Relaxed structures from a DFT study of AlCl3 adsorbed on Co(0001), with a full layer of H in fcc hollows

They can include metastable forms and reference structures, such as a clean host or a free molecule. Learned potentials proposed many of the starting structures, and made any amorphous part.

A slab (AlCl3Co64H16, net moment 115.6 μB), relaxed in r2SCAN+rVV10 with the first 32 atoms held:
84
Lattice="9.8533 0 0 -4.9267 8.5332 0 0 0 28" pbc="T T F"
Co 0 1.422 5
Co 2.463 1.422 5
Co 4.927 1.422 5
Co 7.39 1.422 5
Co -1.232 3.555 5
Co 1.232 3.555 5
Co 3.695 3.555 5
Co 6.158 3.555 5
Co -2.463 5.689 5
Co 0 5.689 5
Co 2.463 5.689 5
Co 4.927 5.689 5
Co -3.695 7.822 5
Co -1.232 7.822 5
Co 1.232 7.822 5
Co 3.695 7.822 5
Co 1.232 0.711 7.001
Co 3.695 0.711 7.001
Co 6.158 0.711 7.001
Co 8.622 0.711 7.001
Co 0 2.844 7.001
Co 2.463 2.844 7.001
Co 4.927 2.844 7.001
Co 7.39 2.844 7.001
Co -1.232 4.978 7.001
Co 1.232 4.978 7.001
Co 3.695 4.978 7.001
Co 6.158 4.978 7.001
Co -2.463 7.111 7.001
Co 0 7.111 7.001
Co 2.463 7.111 7.001
Co 4.927 7.111 7.001
Co -1.25 3.567 9.041
Co 3.67 3.567 9.042
Co 2.444 5.703 9.05
Co -3.716 7.84 9.042
Co 3.674 7.833 9.05
Co -0.023 1.433 9.052
Co 2.444 1.434 9.054
Co 4.907 1.437 9.051
Co 7.368 1.438 9.051
Co 1.211 3.571 9.052
Co 6.137 3.571 9.054
Co -2.487 5.701 9.054
Co -0.023 5.701 9.051
Co 4.907 5.701 9.053
Co -1.253 7.834 9.05
Co 1.209 7.836 9.05
Co 3.694 0.713 11.003
Co 6.14 0.73 11.05
Co 8.586 0.711 11.004
Co 0.009 2.841 11.048
Co 4.922 2.862 11.032
Co 7.353 2.864 11.034
Co -1.265 5.002 11.034
Co 1.215 5.011 11.004
Co 3.688 4.994 11.027
Co 6.138 4.991 11.04
Co -2.48 7.107 11.032
Co 2.443 7.125 11.041
Co 4.911 7.112 11.027
Co 1.21 0.758 11.062
Co 2.413 2.842 11.062
Co -0.023 7.119 11.05
H 3.692 2.163 11.911
H 8.588 2.159 11.905
H -0.037 4.286 11.906
H 2.467 4.282 11.918
H -2.489 8.522 11.91
H 4.916 8.525 11.919
H 4.928 0.001 11.962
H 7.36 0.002 11.962
H 6.141 2.135 11.987
H 4.911 4.279 11.966
H 7.374 4.278 11.967
H -1.24 6.415 11.987
H 1.217 6.427 11.963
H 3.67 6.416 11.957
H 6.14 6.41 11.966
H 1.217 2.143 12.22
Al 1.229 2.134 14.163
Cl -0.568 1.125 14.584
Cl 3.003 1.083 14.576
Cl 1.251 4.194 14.584

A slab (AlCl3Co64H16, net moment 115.1 μB), relaxed in r2SCAN+rVV10 with the first 32 atoms held:
84
Lattice="9.8533 0 0 -4.9267 8.5332 0 0 0 28" pbc="T T F"
Co 0 1.422 5
Co 2.463 1.422 5
Co 4.927 1.422 5
Co 7.39 1.422 5
Co -1.232 3.555 5
Co 1.232 3.555 5
Co 3.695 3.555 5
Co 6.158 3.555 5
Co -2.463 5.689 5
Co 0 5.689 5
Co 2.463 5.689 5
Co 4.927 5.689 5
Co -3.695 7.822 5
Co -1.232 7.822 5
Co 1.232 7.822 5
Co 3.695 7.822 5
Co 1.232 0.711 7.001
Co 3.695 0.711 7.001
Co 6.158 0.711 7.001
Co 8.622 0.711 7.001
Co 0 2.844 7.001
Co 2.463 2.844 7.001
Co 4.927 2.844 7.001
Co 7.39 2.844 7.001
Co -1.232 4.978 7.001
Co 1.232 4.978 7.001
Co 3.695 4.978 7.001
Co 6.158 4.978 7.001
Co -2.463 7.111 7.001
Co 0 7.111 7.001
Co 2.463 7.111 7.001
Co 4.927 7.111 7.001
Co -0.023 1.436 9.048
Co 2.452 1.43 9.049
Co 7.372 1.437 9.047
Co -1.254 3.569 9.046
Co 1.205 3.572 9.047
Co 3.676 3.573 9.043
Co 6.136 3.569 9.049
Co -2.486 5.698 9.047
Co -0.022 5.701 9.049
Co -3.722 7.834 9.042
Co -1.255 7.847 9.05
Co 1.214 7.831 9.041
Co 4.894 1.429 9.051
Co 2.441 5.701 9.053
Co 4.903 5.702 9.052
Co 3.673 7.835 9.053
Co 1.209 0.715 10.997
Co 6.16 0.71 10.996
Co -0.042 2.868 11.027
Co 2.444 2.883 10.995
Co 4.901 2.861 11.003
Co 7.39 2.868 11.025
Co -1.252 4.968 11.025
Co 3.664 4.99 11.04
Co -2.505 7.112 10.999
Co -0.013 7.125 10.998
Co 2.449 7.13 11.044
Co 4.912 7.115 11.04
Co 3.67 0.724 11.147
Co 8.586 0.721 11.057
Co 1.22 4.981 11.058
Co 6.141 5.003 11.051
H 9.814 0.001 11.941
H 6.176 2.141 11.877
H 1.198 2.178 11.872
H 4.907 4.298 11.941
H -1.271 6.383 11.878
H 1.233 6.399 11.946
H 7.368 0 11.993
H 4.874 0.094 11.976
H 3.623 2.075 11.982
H 8.61 2.135 11.977
H -0.013 4.285 11.974
H 2.456 4.279 11.992
H 7.36 4.277 11.971
H 3.68 6.41 11.961
H 6.138 6.421 11.987
H -2.394 8.53 11.988
Al 3.673 0.728 13.857
Cl 1.671 1.139 14.43
Cl 5.031 2.258 14.423
Cl -0.604 7.323 14.428

A slab (AlCl3Co64H16, net moment 115.6 μB), relaxed in r2SCAN+rVV10 with the first 32 atoms held:
84
Lattice="9.8533 0 0 -4.9267 8.5332 0 0 0 28" pbc="T T F"
Co 0 1.422 5
Co 2.463 1.422 5
Co 4.927 1.422 5
Co 7.39 1.422 5
Co -1.232 3.555 5
Co 1.232 3.555 5
Co 3.695 3.555 5
Co 6.158 3.555 5
Co -2.463 5.689 5
Co 0 5.689 5
Co 2.463 5.689 5
Co 4.927 5.689 5
Co -3.695 7.822 5
Co -1.232 7.822 5
Co 1.232 7.822 5
Co 3.695 7.822 5
Co 1.232 0.711 7.001
Co 3.695 0.711 7.001
Co 6.158 0.711 7.001
Co 8.622 0.711 7.001
Co 0 2.844 7.001
Co 2.463 2.844 7.001
Co 4.927 2.844 7.001
Co 7.39 2.844 7.001
Co -1.232 4.978 7.001
Co 1.232 4.978 7.001
Co 3.695 4.978 7.001
Co 6.158 4.978 7.001
Co -2.463 7.111 7.001
Co 0 7.111 7.001
Co 2.463 7.111 7.001
Co 4.927 7.111 7.001
Co 1.21 3.568 9.041
Co 6.13 3.567 9.042
Co 4.904 5.703 9.05
Co -3.719 7.834 9.05
Co -1.256 7.84 9.042
Co 3.67 7.836 9.05
Co -0.025 1.438 9.05
Co 2.437 1.434 9.052
Co 4.904 1.435 9.054
Co 7.367 1.437 9.051
Co -1.257 3.572 9.054
Co 3.671 3.572 9.052
Co -2.486 5.702 9.053
Co -0.027 5.701 9.054
Co 2.437 5.702 9.05
Co 1.207 7.834 9.051
Co 1.192 0.71 11.004
Co 6.153 0.715 11.003
Co 8.599 0.73 11.05
Co 2.469 2.842 11.049
Co -0.042 2.865 11.031
Co 7.38 2.862 11.034
Co -1.257 4.992 11.04
Co 1.194 5.002 11.034
Co 3.674 5.012 11.004
Co 6.148 4.995 11.027
Co -2.484 7.112 11.029
Co -0.021 7.108 11.031
Co 4.902 7.124 11.04
Co 3.667 0.758 11.061
Co 4.873 2.842 11.06
Co 2.436 7.12 11.05
H 1.193 2.16 11.899
H 6.15 2.162 11.916
H 2.421 4.285 11.908
H 4.926 4.284 11.914
H -2.477 8.524 11.921
H -0.029 8.525 11.908
H 7.386 0.002 11.963
H 9.818 0.002 11.961
H 8.602 2.136 11.986
H -0.02 4.278 11.966
H 7.37 4.28 11.966
H -1.254 6.41 11.966
H 1.219 6.416 11.986
H 3.676 6.429 11.962
H 6.129 6.416 11.958
H 3.667 2.146 12.218
Al 3.644 2.149 14.159
Cl 5.387 1.053 14.588
Cl 1.819 1.185 14.569
Cl 3.717 4.21 14.576

A slab (AlCl3Co64H16, net moment 115.1 μB), relaxed in r2SCAN+rVV10 with the first 32 atoms held:
84
Lattice="9.8533 0 0 -4.9267 8.5332 0 0 0 28" pbc="T T F"
Co 0 1.422 5
Co 2.463 1.422 5
Co 4.927 1.422 5
Co 7.39 1.422 5
Co -1.232 3.555 5
Co 1.232 3.555 5
Co 3.695 3.555 5
Co 6.158 3.555 5
Co -2.463 5.689 5
Co 0 5.689 5
Co 2.463 5.689 5
Co 4.927 5.689 5
Co -3.695 7.822 5
Co -1.232 7.822 5
Co 1.232 7.822 5
Co 3.695 7.822 5
Co 1.232 0.711 7.001
Co 3.695 0.711 7.001
Co 6.158 0.711 7.001
Co 8.622 0.711 7.001
Co 0 2.844 7.001
Co 2.463 2.844 7.001
Co 4.927 2.844 7.001
Co 7.39 2.844 7.001
Co -1.232 4.978 7.001
Co 1.232 4.978 7.001
Co 3.695 4.978 7.001
Co 6.158 4.978 7.001
Co -2.463 7.111 7.001
Co 0 7.111 7.001
Co 2.463 7.111 7.001
Co 4.927 7.111 7.001
Co -0.012 1.43 9.049
Co 4.908 1.438 9.047
Co 7.366 1.436 9.047
Co -1.259 3.572 9.046
Co 1.212 3.573 9.043
Co 3.672 3.569 9.049
Co 6.135 3.569 9.046
Co -2.486 5.701 9.049
Co 4.904 5.698 9.048
Co -3.719 7.847 9.05
Co -1.25 7.831 9.041
Co 3.668 7.834 9.042
Co 2.43 1.429 9.051
Co -0.023 5.702 9.053
Co 2.439 5.703 9.052
Co 1.21 7.836 9.053
Co 3.695 0.71 10.996
Co 8.598 0.715 10.997
Co -0.02 2.884 10.994
Co 2.437 2.861 11.003
Co 4.926 2.868 11.025
Co 7.347 2.868 11.026
Co 1.2 4.99 11.04
Co 6.137 4.968 11.024
Co -2.477 7.125 10.998
Co -0.016 7.131 11.044
Co 2.448 7.116 11.04
Co 4.884 7.113 10.999
Co 1.205 0.724 11.149
Co 6.121 0.722 11.058
Co -1.244 4.981 11.059
Co 3.677 5.003 11.052
H 7.349 0.001 11.941
H 3.712 2.141 11.878
H 8.587 2.178 11.87
H 2.444 4.299 11.941
H -1.232 6.399 11.947
H 6.119 6.383 11.877
H 4.904 0.001 11.994
H 2.41 0.092 11.976
H 1.159 2.077 11.983
H 6.145 2.136 11.977
H -0.009 4.279 11.992
H 4.896 4.278 11.971
H 7.376 4.284 11.974
H 1.216 6.41 11.959
H 3.674 6.421 11.988
H -4.859 8.53 11.989
Al 1.195 0.734 13.86
Cl 9.048 1.162 14.426
Cl 2.563 2.255 14.426
Cl -3.1 7.324 14.432

A slab (Co64H16, net moment 115.7 μB), relaxed in r2SCAN+rVV10 with the first 32 atoms held:
80
Lattice="9.8533 0 0 -4.9267 8.5332 0 0 0 24" pbc="T T F"
Co 0 1.422 5
Co 2.463 1.422 5
Co 4.927 1.422 5
Co 7.39 1.422 5
Co -1.232 3.555 5
Co 1.232 3.555 5
Co 3.695 3.555 5
Co 6.158 3.555 5
Co -2.463 5.689 5
Co 0 5.689 5
Co 2.463 5.689 5
Co 4.927 5.689 5
Co -3.695 7.822 5
Co -1.232 7.822 5
Co 1.232 7.822 5
Co 3.695 7.822 5
Co 1.232 0.711 7.001
Co 3.695 0.711 7.001
Co 6.158 0.711 7.001
Co 8.622 0.711 7.001
Co 0 2.844 7.001
Co 2.463 2.844 7.001
Co 4.927 2.844 7.001
Co 7.39 2.844 7.001
Co -1.232 4.978 7.001
Co 1.232 4.978 7.001
Co 3.695 4.978 7.001
Co 6.158 4.978 7.001
Co -2.463 7.111 7.001
Co 0 7.111 7.001
Co 2.463 7.111 7.001
Co 4.927 7.111 7.001
Co -0.025 1.438 9.053
Co 2.438 1.438 9.053
Co 4.902 1.438 9.053
Co 7.365 1.438 9.053
Co -1.256 3.571 9.054
Co 1.206 3.571 9.053
Co 3.67 3.571 9.053
Co 6.133 3.571 9.054
Co -2.488 5.704 9.054
Co -0.025 5.704 9.053
Co 2.439 5.704 9.053
Co 4.902 5.704 9.054
Co -3.72 7.838 9.054
Co -1.257 7.837 9.053
Co 1.207 7.838 9.053
Co 3.67 7.838 9.054
Co 1.207 0.728 11.036
Co 3.671 0.726 11.033
Co 6.134 0.727 11.034
Co 8.597 0.726 11.034
Co -0.022 2.859 11.035
Co 2.438 2.859 11.036
Co 4.902 2.86 11.034
Co 7.366 2.861 11.034
Co -1.256 4.993 11.034
Co 1.208 4.994 11.034
Co 3.671 4.993 11.035
Co 6.134 4.993 11.035
Co -2.488 7.126 11.034
Co -0.024 7.127 11.035
Co 2.439 7.127 11.034
Co 4.903 7.127 11.035
H 2.441 0.014 11.958
H 4.906 0.013 11.961
H 7.368 0.014 11.96
H 9.833 0.014 11.961
H 1.212 2.146 11.966
H 3.673 2.147 11.959
H 6.137 2.147 11.959
H 8.601 2.148 11.959
H -0.021 4.28 11.959
H 2.442 4.28 11.96
H 4.906 4.28 11.96
H 7.369 4.281 11.96
H -1.252 6.413 11.959
H 1.21 6.414 11.96
H 3.674 6.414 11.959
H 6.137 6.414 11.96

A slab (AlCl3Co64H16, net moment 98.8 μB), relaxed in rev-vdW-DF2 with the first 32 atoms held:
84
Lattice="9.8918 0 0 -4.9459 8.5665 0 0 0 28.1092" pbc="T T F"
Co 0 1.428 5.019
Co 2.473 1.428 5.019
Co 4.946 1.428 5.019
Co 7.419 1.428 5.019
Co -1.237 3.569 5.019
Co 1.237 3.569 5.019
Co 3.709 3.569 5.019
Co 6.182 3.569 5.019
Co -2.473 5.711 5.019
Co 0 5.711 5.019
Co 2.473 5.711 5.019
Co 4.946 5.711 5.019
Co -3.709 7.853 5.019
Co -1.237 7.853 5.019
Co 1.237 7.853 5.019
Co 3.709 7.853 5.019
Co 1.237 0.714 7.028
Co 3.709 0.714 7.028
Co 6.182 0.714 7.028
Co 8.656 0.714 7.028
Co 0 2.855 7.028
Co 2.473 2.855 7.028
Co 4.946 2.855 7.028
Co 7.419 2.855 7.028
Co -1.237 4.997 7.028
Co 1.237 4.997 7.028
Co 3.709 4.997 7.028
Co 6.182 4.997 7.028
Co -2.473 7.139 7.028
Co 0 7.139 7.028
Co 2.473 7.139 7.028
Co 4.946 7.139 7.028
Co 0 1.429 9.047
Co 2.47 1.429 9.047
Co 4.946 1.429 9.047
Co 7.416 1.429 9.047
Co 1.235 3.568 9.047
Co 6.182 3.572 9.044
Co -2.475 5.71 9.044
Co -0.002 5.713 9.047
Co 2.473 5.712 9.047
Co 4.946 5.711 9.043
Co -1.238 7.852 9.047
Co 1.235 7.853 9.049
Co 3.708 7.852 9.047
Co -1.233 3.567 9.054
Co 3.705 3.567 9.053
Co -3.71 7.858 9.054
Co 1.234 0.721 11.042
Co 3.713 0.712 11.018
Co 6.18 0.715 11.034
Co 8.648 0.712 11.017
Co 0.005 2.853 11.042
Co 2.465 2.854 11.042
Co 4.951 2.858 11.027
Co 7.411 2.858 11.026
Co -1.242 5.003 11.027
Co 1.234 5.005 11.017
Co 3.713 5.002 11.026
Co 6.181 4.998 11.028
Co -2.473 7.133 11.026
Co -0.002 7.14 11.034
Co 2.471 7.14 11.033
Co 4.943 7.134 11.027
H 3.716 2.161 11.933
H 8.64 2.161 11.932
H -0.025 4.287 11.934
H 2.489 4.29 11.932
H 4.948 8.55 11.934
H -2.486 8.551 11.932
H 4.947 -0.001 11.955
H 7.408 0 11.954
H 6.178 2.141 11.959
H 4.94 4.285 11.952
H 7.416 4.285 11.952
H -1.238 6.429 11.959
H 1.231 6.435 11.954
H 3.703 6.428 11.957
H 6.178 6.429 11.952
H 1.233 2.145 12.068
Al 1.237 2.15 14.222
Cl -0.575 1.141 14.602
Cl 3.017 1.086 14.599
Cl 1.268 4.224 14.601

A slab (AlCl3Co64H16, net moment 100.6 μB), relaxed in vdW-DF2 with the first 32 atoms held:
84
Lattice="10.2031 0 0 -5.1016 8.8362 0 0 0 28.994" pbc="T T F"
Co 0 1.472 5.178
Co 2.55 1.472 5.178
Co 5.102 1.472 5.178
Co 7.652 1.472 5.178
Co -1.276 3.681 5.178
Co 1.276 3.681 5.178
Co 3.826 3.681 5.178
Co 6.377 3.681 5.178
Co -2.55 5.891 5.178
Co 0 5.891 5.178
Co 2.55 5.891 5.178
Co 5.102 5.891 5.178
Co -3.826 8.1 5.178
Co -1.276 8.1 5.178
Co 1.276 8.1 5.178
Co 3.826 8.1 5.178
Co 1.276 0.736 7.25
Co 3.826 0.736 7.25
Co 6.377 0.736 7.25
Co 8.928 0.736 7.25
Co 0 2.945 7.25
Co 2.55 2.945 7.25
Co 5.102 2.945 7.25
Co 7.652 2.945 7.25
Co -1.276 5.155 7.25
Co 1.276 5.155 7.25
Co 3.826 5.155 7.25
Co 6.377 5.155 7.25
Co -2.55 7.363 7.25
Co 0 7.363 7.25
Co 2.55 7.363 7.25
Co 5.102 7.363 7.25
Co -0.003 1.474 9.33
Co 2.547 1.474 9.331
Co 5.099 1.474 9.333
Co 7.648 1.474 9.333
Co -1.278 3.683 9.333
Co 1.272 3.683 9.331
Co 3.823 3.683 9.334
Co 6.374 3.684 9.332
Co -2.555 5.892 9.332
Co -0.004 5.893 9.333
Co 2.549 5.893 9.333
Co 5.099 5.891 9.332
Co -3.829 8.102 9.333
Co -1.278 8.1 9.333
Co 1.272 8.101 9.335
Co 3.823 8.1 9.333
Co 1.27 0.743 11.379
Co 3.824 0.737 11.372
Co 6.372 0.738 11.384
Co 8.92 0.737 11.371
Co -0.001 2.945 11.379
Co 2.542 2.946 11.379
Co 5.1 2.948 11.379
Co 7.644 2.949 11.379
Co -1.283 5.159 11.378
Co 1.271 5.16 11.372
Co 3.823 5.159 11.379
Co 6.372 5.157 11.381
Co -2.555 7.362 11.379
Co -0.005 7.366 11.384
Co 2.546 7.366 11.383
Co 5.096 7.362 11.378
H 2.536 0 12.258
H 5.094 0.004 12.274
H 7.642 0.004 12.272
H 1.265 2.212 12.309
H 3.818 2.22 12.259
H 6.368 2.212 12.276
H 8.919 2.222 12.258
H -0.015 4.419 12.257
H 2.548 4.42 12.26
H 5.092 4.422 12.273
H 7.645 4.422 12.273
H -1.283 6.632 12.276
H 1.266 6.632 12.273
H 3.817 6.632 12.275
H 6.368 6.632 12.273
H 5.099 8.835 12.257
Al 1.187 2.157 15.211
Cl -0.617 1.083 15.305
Cl 3.017 1.131 15.313
Cl 1.157 4.255 15.316

A slab (Co64H16, net moment 98.7 μB), relaxed in rev-vdW-DF2 with the first 32 atoms held:
80
Lattice="9.8918 0 0 -4.9459 8.5665 0 0 0 28.1092" pbc="T T F"
Co 0 1.428 5.019
Co 2.473 1.428 5.019
Co 4.946 1.428 5.019
Co 7.419 1.428 5.019
Co -1.237 3.569 5.019
Co 1.237 3.569 5.019
Co 3.709 3.569 5.019
Co 6.182 3.569 5.019
Co -2.473 5.711 5.019
Co 0 5.711 5.019
Co 2.473 5.711 5.019
Co 4.946 5.711 5.019
Co -3.709 7.853 5.019
Co -1.237 7.853 5.019
Co 1.237 7.853 5.019
Co 3.709 7.853 5.019
Co 1.237 0.714 7.028
Co 3.709 0.714 7.028
Co 6.182 0.714 7.028
Co 8.656 0.714 7.028
Co 0 2.855 7.028
Co 2.473 2.855 7.028
Co 4.946 2.855 7.028
Co 7.419 2.855 7.028
Co -1.237 4.997 7.028
Co 1.237 4.997 7.028
Co 3.709 4.997 7.028
Co 6.182 4.997 7.028
Co -2.473 7.139 7.028
Co 0 7.139 7.028
Co 2.473 7.139 7.028
Co 4.946 7.139 7.028
Co -0.003 1.429 9.047
Co 2.47 1.429 9.047
Co 4.943 1.429 9.048
Co 7.416 1.429 9.047
Co -1.238 3.57 9.048
Co 1.234 3.57 9.047
Co 3.707 3.57 9.048
Co 6.181 3.57 9.048
Co -2.475 5.712 9.047
Co -0.002 5.713 9.047
Co 2.47 5.713 9.047
Co 4.944 5.712 9.047
Co -3.712 7.853 9.047
Co -1.239 7.854 9.047
Co 1.233 7.854 9.047
Co 3.707 7.854 9.047
Co 1.233 0.716 11.028
Co 3.706 0.716 11.031
Co 6.179 0.717 11.029
Co 8.652 0.716 11.029
Co -0.003 2.858 11.029
Co 2.469 2.858 11.029
Co 4.943 2.857 11.029
Co 7.415 2.857 11.031
Co -1.239 4.999 11.029
Co 1.232 4.999 11.029
Co 3.705 4.999 11.028
Co 6.179 4.999 11.029
Co -2.477 7.141 11.029
Co -0.003 7.141 11.029
Co 2.469 7.141 11.029
Co 4.943 7.141 11.029
H 2.467 0.003 11.952
H 4.939 0.005 11.953
H 7.412 0.004 11.952
H 9.885 0.004 11.952
H 1.23 2.145 11.952
H 3.703 2.145 11.953
H 6.177 2.145 11.953
H 8.649 2.145 11.954
H -0.007 4.286 11.953
H 2.467 4.287 11.953
H 4.938 4.287 11.952
H 7.412 4.286 11.952
H -1.243 6.429 11.952
H 1.229 6.428 11.953
H 3.703 6.429 11.952
H 6.176 6.429 11.954

A slab (Co64H16, net moment 100.6 μB), relaxed in vdW-DF2 with the first 32 atoms held:
80
Lattice="10.2031 0 0 -5.1016 8.8362 0 0 0 28.994" pbc="T T F"
Co 0 1.472 5.178
Co 2.55 1.472 5.178
Co 5.102 1.472 5.178
Co 7.652 1.472 5.178
Co -1.276 3.681 5.178
Co 1.276 3.681 5.178
Co 3.826 3.681 5.178
Co 6.377 3.681 5.178
Co -2.55 5.891 5.178
Co 0 5.891 5.178
Co 2.55 5.891 5.178
Co 5.102 5.891 5.178
Co -3.826 8.1 5.178
Co -1.276 8.1 5.178
Co 1.276 8.1 5.178
Co 3.826 8.1 5.178
Co 1.276 0.736 7.25
Co 3.826 0.736 7.25
Co 6.377 0.736 7.25
Co 8.928 0.736 7.25
Co 0 2.945 7.25
Co 2.55 2.945 7.25
Co 5.102 2.945 7.25
Co 7.652 2.945 7.25
Co -1.276 5.155 7.25
Co 1.276 5.155 7.25
Co 3.826 5.155 7.25
Co 6.377 5.155 7.25
Co -2.55 7.363 7.25
Co 0 7.363 7.25
Co 2.55 7.363 7.25
Co 5.102 7.363 7.25
Co -0.003 1.475 9.332
Co 2.547 1.475 9.332
Co 5.098 1.475 9.334
Co 7.649 1.475 9.332
Co -1.278 3.683 9.334
Co 1.272 3.683 9.332
Co 3.823 3.683 9.334
Co 6.374 3.683 9.334
Co -2.554 5.892 9.332
Co -0.003 5.893 9.332
Co 2.547 5.893 9.332
Co 5.098 5.892 9.332
Co -3.83 8.101 9.332
Co -1.279 8.102 9.332
Co 1.271 8.102 9.332
Co 3.823 8.102 9.332
Co 1.27 0.739 11.378
Co 3.821 0.739 11.38
Co 6.371 0.74 11.379
Co 8.923 0.739 11.379
Co -0.005 2.949 11.379
Co 2.545 2.949 11.379
Co 5.097 2.948 11.379
Co 7.647 2.948 11.38
Co -1.28 5.157 11.379
Co 1.269 5.157 11.379
Co 3.82 5.157 11.378
Co 6.371 5.157 11.379
Co -2.557 7.366 11.379
Co -0.005 7.366 11.379
Co 2.545 7.366 11.379
Co 5.097 7.366 11.379
H 2.542 0.004 12.269
H 5.092 0.006 12.27
H 7.643 0.005 12.269
H 10.194 0.005 12.269
H 1.266 2.214 12.269
H 3.817 2.214 12.27
H 6.369 2.214 12.27
H 8.919 2.214 12.271
H -0.01 4.423 12.27
H 2.542 4.424 12.27
H 5.091 4.424 12.269
H 7.643 4.423 12.269
H -1.284 6.633 12.269
H 1.265 6.631 12.27
H 3.817 6.633 12.269
H 6.367 6.633 12.271
